Relaxed structures: Fddd Sc2Te3(001) on Pm-3m BaSnO3(110)

1 cell of Sc2Te3(001) on 2 of BaSnO3(110), with [1-10] along [1-11]; the film is strained by −0.2% and −0.2% in the plane and +0.3% along its normal. The learned potential PET-MAD placed the film on the substrate, for up to three pairs of terminations. DFT then relaxed up to 6 Å on each side of the interface, with the rest of the substrate held and the rest of the film rigid, and the same atoms of each slab alone.

The interface (14 Ba, 42 O, 16 Sc, 14 Sn and 24 Te atoms), relaxed in r2SCAN+rVV10:
110
Lattice="4.1233 5.8312 0 -4.1233 5.8312 0 0 0 57.6" pbc="T T F"
O -2.061 4.471 6.697
O 2.063 4.471 6.697
Ba 0.001 5.684 7.706
Ba 0.001 11.515 7.706
O 0.001 2.621 7.849
O 0.001 8.452 7.849
Sn -2.06 2.974 7.946
Sn 2.063 2.974 7.946
O -2.061 7.136 9.145
O 2.062 7.136 9.145
O -2.065 4.23 9.518
O 2.058 4.23 9.518
O -0.001 0.017 10.777
Ba -0.003 2.889 10.827
Sn -2.062 5.826 10.78
O -0.001 5.848 10.777
Sn 2.061 5.826 10.78
Ba -0.002 8.72 10.827
O -2.062 4.373 12.249
O 2.062 4.373 12.249
O -2.062 7.289 12.249
O 2.062 7.289 12.249
Ba 0 0 13.707
Sn -2.062 2.916 13.707
O 0 2.916 13.707
Sn 2.062 2.916 13.707
Ba 0 5.831 13.707
O 0 8.747 13.707
O -2.062 4.373 15.165
O 2.062 4.373 15.165
O -2.062 7.289 15.165
O 2.062 7.289 15.165
O 0 0 16.623
Ba 0 2.916 16.623
Sn -2.062 5.831 16.623
O 0 5.831 16.623
Sn 2.062 5.831 16.623
Ba 0 8.747 16.623
O -2.062 4.373 18.081
O 2.062 4.373 18.081
O -2.062 7.289 18.081
O 2.062 7.289 18.081
Ba 0 0 19.538
Sn -2.062 2.916 19.538
O 0 2.916 19.538
Sn 2.062 2.916 19.538
Ba 0 5.831 19.538
O 0 8.747 19.538
O -2.062 4.373 20.996
O 2.062 4.373 20.996
O -2.062 7.289 20.996
O 2.062 7.289 20.996
Ba -0.009 2.894 22.43
O -0.011 5.82 22.416
Sn 2.057 5.829 22.441
O 0 0.005 22.498
Sn -2.072 5.82 22.45
Ba 0.008 8.747 22.458
O 2.03 4.317 23.817
O -1.968 7.246 23.948
O -2.067 4.387 23.985
O 1.997 7.229 24.008
O 0.009 2.557 25.108
Ba -0.026 5.918 25.183
Sn 2.018 2.924 25.326
O 0.001 8.784 25.344
Ba 4.002 5.712 25.397
Sn -1.984 2.956 25.48
O 1.833 4.47 26.565
O -1.185 4.237 26.875
Sc 0.471 4.196 27.971
Te -2.74 7.206 28.092
Te 1.347 7.252 28.114
Te -0.897 10.174 30.086
Sc -0.776 1.357 30.193
Sc -0.757 7.312 30.195
Te -0.982 4.316 30.451
Sc 1.3 4.32 32.203
Te -2.822 7.243 32.239
Te 1.298 7.231 32.241
Te -0.76 4.316 34.332
Te -0.77 10.166 34.332
Sc -0.761 7.238 34.353
Sc -2.825 4.324 36.402
Sc 1.296 4.322 36.385
Te -2.84 7.234 36.391
Te 1.321 7.243 36.39
Sc -0.76 7.241 38.43
Te -0.767 4.318 38.455
Te -0.763 10.162 38.455
Te -2.82 7.245 40.531
Te 1.292 7.236 40.529
Sc -2.822 4.324 40.552
Sc -0.765 1.406 42.597
Te -0.739 4.327 42.59
Sc -0.762 7.24 42.586
Te -0.78 10.151 42.591
Sc -2.823 4.321 44.629
Te -2.832 7.248 44.651
Te 1.302 7.23 44.653
Sc -0.762 1.409 46.662
Te -0.774 4.312 46.733
Te -0.751 10.171 46.735
Te 1.177 7.231 48.649
Te -2.699 7.251 48.647
Sc -2.825 4.326 48.857
Sc 1.301 4.328 48.862
Sc -0.762 1.415 50.355
Te -0.756 4.165 50.909
Te -0.77 10.321 50.908

The strained slab of Fddd Sc2Te3(001) alone (16 Sc and 24 Te atoms), relaxed in r2SCAN+rVV10:
40
Lattice="4.1233 5.8312 0 -4.1233 5.8312 0 0 0 35.84" pbc="T T F"
Te 1.248 7.01 6.5
Te -2.887 7.35 6.501
Sc 1.242 4.264 7.01
Sc -0.819 1.349 8.545
Sc -0.82 7.179 8.558
Te -0.934 4.253 8.74
Te -0.706 10.105 8.741
Sc 1.241 4.264 10.745
Te -2.869 7.189 10.672
Te 1.229 7.171 10.672
Te -0.817 4.255 12.761
Sc -0.819 7.178 12.781
Te -0.827 10.106 12.761
Sc -2.882 4.263 14.83
Sc 1.239 4.262 14.813
Te -2.897 7.174 14.82
Te 1.264 7.183 14.818
Te -0.824 4.258 16.883
Sc -0.817 7.181 16.858
Te -0.82 10.102 16.883
Sc -2.879 4.264 18.98
Te -2.877 7.185 18.959
Te 1.235 7.176 18.957
Sc -0.822 1.346 21.025
Te -0.796 4.266 21.018
Sc -0.819 7.18 21.014
Te -0.837 10.091 21.019
Sc -2.881 4.261 23.057
Te -2.889 7.189 23.079
Te 1.245 7.17 23.081
Sc -0.819 1.349 25.09
Te -0.831 4.252 25.161
Te -0.808 10.111 25.163
Te -2.756 7.191 27.075
Te 1.12 7.171 27.077
Sc -2.882 4.266 27.285
Sc 1.244 4.268 27.291
Sc -0.819 1.355 28.784
Te -0.813 4.105 29.338
Te -0.827 10.261 29.336
